Relaxed structures from a DFT study of these cases:
- solid Rh(C5H4NO2)(CO)2 (C5H4NO2 has SMILES O=c1ccccn1[O-]); molecular crystal, 4 formula units per primitive cell
- gaseous Rh(C5H4NO2)(CO)2 (C5H4NO2 has SMILES O=c1ccccn1[O-]); 4 formula units per primitive cell

They can include metastable forms, forms that only their symmetry keeps from distorting, and reference structures, such as a clean host or a free molecule. Many lattices were held, and may come from another functional.

The crystal (Rh(C5H4NO2)(CO)2), relaxed in rev-vdW-DF2 with the lattice free:
{"group": "P2_1/c", "cell": {"a": 3.507, "b": 10.828, "c": 20.995, "beta": 96.3}, "sites": [["C", "4e", 0.0114, 0.0528, 0.8739], ["C", "4e", 0.0338, 0.7474, 0.6831], ["C", "4e", 0.075, 0.1808, 0.8722], ["C", "4e", 0.159, 0.0058, 0.1802], ["C", "4e", 0.2077, 0.6868, 0.7381], ["C", "4e", 0.336, 0.5049, 0.0797], ["C", "4e", 0.4278, 0.2336, 0.5726], ["H", "4e", 0.0151, 0.1534, 0.3131], ["H", "4e", 0.0953, 0.5013, 0.417], ["H", "4e", 0.2126, 0.2277, 0.9146], ["H", "4e", 0.2211, 0.1043, 0.185], ["N", "4e", 0.2617, 0.5614, 0.7339], ["O", "4e", 0.2463, 0.5861, 0.0449], ["O", "4e", 0.3186, 0.7404, 0.7926], ["O", "4e", 0.3885, 0.1892, 0.0339], ["O", "4e", 0.4318, 0.5013, 0.7868], ["Rh", "4e", 0.4931, 0.1177, 0.637]]}

A free molecule (7 C, 4 H, 1 N, 4 O and 1 Rh atoms), relaxed in rev-vdW-DF2:
17
pbc="F F F"
H -1.187 2.897 -2.416
H 1.259 2.42 -2.816
H -2.422 1.571 -0.678
H 2.364 0.601 -1.429
O -2.012 -2.844 3.5
O 2.071 -3.537 2.729
C -1.222 -2.394 2.779
C 1.267 -2.815 2.307
O -1.272 -0.329 0.774
O 1.271 -0.772 0.305
C -0.674 2.125 -1.842
C 0.689 1.866 -2.072
C -1.366 1.402 -0.888
C 1.318 0.887 -1.337
C -0.714 0.4 -0.138
N 0.623 0.187 -0.404
Rh 0.009 -1.665 1.627
